Relaxed structures: RbLiZnS2

In RbLiZnS2, every Rb atom was replaced by Na, K, Cs or Tl. Each began in the structure of RbLiZnS2, and the atoms and the lattice relaxed within its symmetry.

RbLiZnS2 (I-4m2), relaxed in PBEsol (VASP):
{"group": "I-4m2", "cell": {"a": 3.951, "c": 13.421}, "sites": [["Li", "2d", 0, 0.5, 0.75], ["Rb", "2a", 0, 0, 0], ["S", "4e", 0, 0, 0.3491], ["Zn", "2c", 0, 0.5, 0.25]]}

RbLiZnS2 (I-4m2), relaxed in SCAN+rVV10 (VASP):
{"group": "I-4m2", "cell": {"a": 3.95, "c": 13.453}, "sites": [["Li", "2d", 0, 0.5, 0.75], ["Rb", "2a", 0, 0, 0], ["S", "4e", 0, 0, 0.3482], ["Zn", "2c", 0, 0.5, 0.25]]}

RbLiZnS2 (I-4m2), relaxed in AM05 (SIESTA):
{"group": "I-4m2", "cell": {"a": 3.971, "c": 13.417}, "sites": [["Li", "2d", 0, 0.5, 0.75], ["Rb", "2a", 0, 0, 0], ["S", "4e", 0, 0, 0.3497], ["Zn", "2c", 0, 0.5, 0.25]]}

NaLiZnS2 (I-4m2), unstable to distortion according to a learned potential, relaxed in PBEsol (VASP):
{"group": "I-4m2", "cell": {"a": 3.82, "c": 12.549}, "sites": [["Li", "2d", 0, 0.5, 0.75], ["Na", "2a", 0, 0, 0], ["S", "4e", 0, 0, 0.3609], ["Zn", "2c", 0, 0.5, 0.25]]}

NaLiZnS2 (I-4m2), unstable to distortion according to a learned potential, relaxed in SCAN+rVV10 (VASP):
{"group": "I-4m2", "cell": {"a": 3.812, "c": 12.552}, "sites": [["Li", "2d", 0, 0.5, 0.75], ["Na", "2a", 0, 0, 0], ["S", "4e", 0, 0, 0.3605], ["Zn", "2c", 0, 0.5, 0.25]]}

NaLiZnS2 (I-4m2), unstable to distortion according to a learned potential, relaxed in HSE06 (VASP):
{"group": "I-4m2", "cell": {"a": 3.863, "c": 12.738}, "sites": [["Li", "2d", 0, 0.5, 0.75], ["Na", "2a", 0, 0, 0], ["S", "4e", 0, 0, 0.3588], ["Zn", "2c", 0, 0.5, 0.25]]}

KLiZnS2 (I-4m2), relaxed in PBEsol (VASP):
{"group": "I-4m2", "cell": {"a": 3.908, "c": 13.076}, "sites": [["K", "2a", 0, 0, 0], ["Li", "2d", 0, 0.5, 0.75], ["S", "4e", 0, 0, 0.3533], ["Zn", "2c", 0, 0.5, 0.25]]}

KLiZnS2 (I-4m2), relaxed in SCAN+rVV10 (VASP):
{"group": "I-4m2", "cell": {"a": 3.905, "c": 13.048}, "sites": [["K", "2a", 0, 0, 0], ["Li", "2d", 0, 0.5, 0.75], ["S", "4e", 0, 0, 0.3529], ["Zn", "2c", 0, 0.5, 0.25]]}

CsLiZnS2 (I-4m2), relaxed in PBEsol (VASP):
{"group": "I-4m2", "cell": {"a": 4.002, "c": 13.898}, "sites": [["Cs", "2a", 0, 0, 0], ["Li", "2d", 0, 0.5, 0.75], ["S", "4e", 0, 0, 0.3439], ["Zn", "2c", 0, 0.5, 0.25]]}

CsLiZnS2 (I-4m2), relaxed in SCAN+rVV10 (VASP):
{"group": "I-4m2", "cell": {"a": 4.013, "c": 14.028}, "sites": [["Cs", "2a", 0, 0, 0], ["Li", "2d", 0, 0.5, 0.75], ["S", "4e", 0, 0, 0.3423], ["Zn", "2c", 0, 0.5, 0.25]]}

TlLiZnS2 (I-4m2), relaxed in r2SCAN (GPAW):
{"group": "I-4m2", "cell": {"a": 3.948, "c": 13.258}, "sites": [["Li", "2d", 0, 0.5, 0.75], ["S", "4e", 0, 0, 0.3507], ["Tl", "2a", 0, 0, 0], ["Zn", "2c", 0, 0.5, 0.25]]}

TlLiZnS2 (I-4m2), relaxed in SCAN+rVV10 (VASP):
{"group": "I-4m2", "cell": {"a": 3.917, "c": 13.14}, "sites": [["Li", "2d", 0, 0.5, 0.75], ["S", "4e", 0, 0, 0.3515], ["Tl", "2a", 0, 0, 0], ["Zn", "2c", 0, 0.5, 0.25]]}

TlLiZnS2 (I-4m2), relaxed in HSE06 (VASP):
{"group": "I-4m2", "cell": {"a": 3.966, "c": 13.373}, "sites": [["Li", "2d", 0, 0.5, 0.75], ["S", "4e", 0, 0, 0.35], ["Tl", "2a", 0, 0, 0], ["Zn", "2c", 0, 0.5, 0.25]]}

TlLiZnS2 (I-4m2), relaxed in AM05 (SIESTA):
{"group": "I-4m2", "cell": {"a": 3.922, "c": 13.106}, "sites": [["Li", "2d", 0, 0.5, 0.75], ["S", "4e", 0, 0, 0.3539], ["Tl", "2a", 0, 0, 0], ["Zn", "2c", 0, 0.5, 0.25]]}

KLiZnS2 (I-4m2), held on the lattice of RbLiZnS2, relaxed in PBEsol (VASP):
{"group": "I-4m2", "cell": {"a": 3.951, "c": 13.418}, "sites": [["K", "2a", 0, 0, 0], ["Li", "2d", 0, 0.5, 0.75], ["S", "4e", 0, 0, 0.3504], ["Zn", "2c", 0, 0.5, 0.25]]}

KLiZnS2 (I-4m2), held on the lattice of RbLiZnS2, relaxed in SCAN+rVV10 (VASP):
{"group": "I-4m2", "cell": {"a": 3.949, "c": 13.456}, "sites": [["K", "2a", 0, 0, 0], ["Li", "2d", 0, 0.5, 0.75], ["S", "4e", 0, 0, 0.35], ["Zn", "2c", 0, 0.5, 0.25]]}

KLiZnS2 (I-4m2), held on the lattice of RbLiZnS2, relaxed in HSE06 (VASP):
{"group": "I-4m2", "cell": {"a": 4.005, "c": 13.697}, "sites": [["K", "2a", 0, 0, 0], ["Li", "2d", 0, 0.5, 0.75], ["S", "4e", 0, 0, 0.3478], ["Zn", "2c", 0, 0.5, 0.25]]}
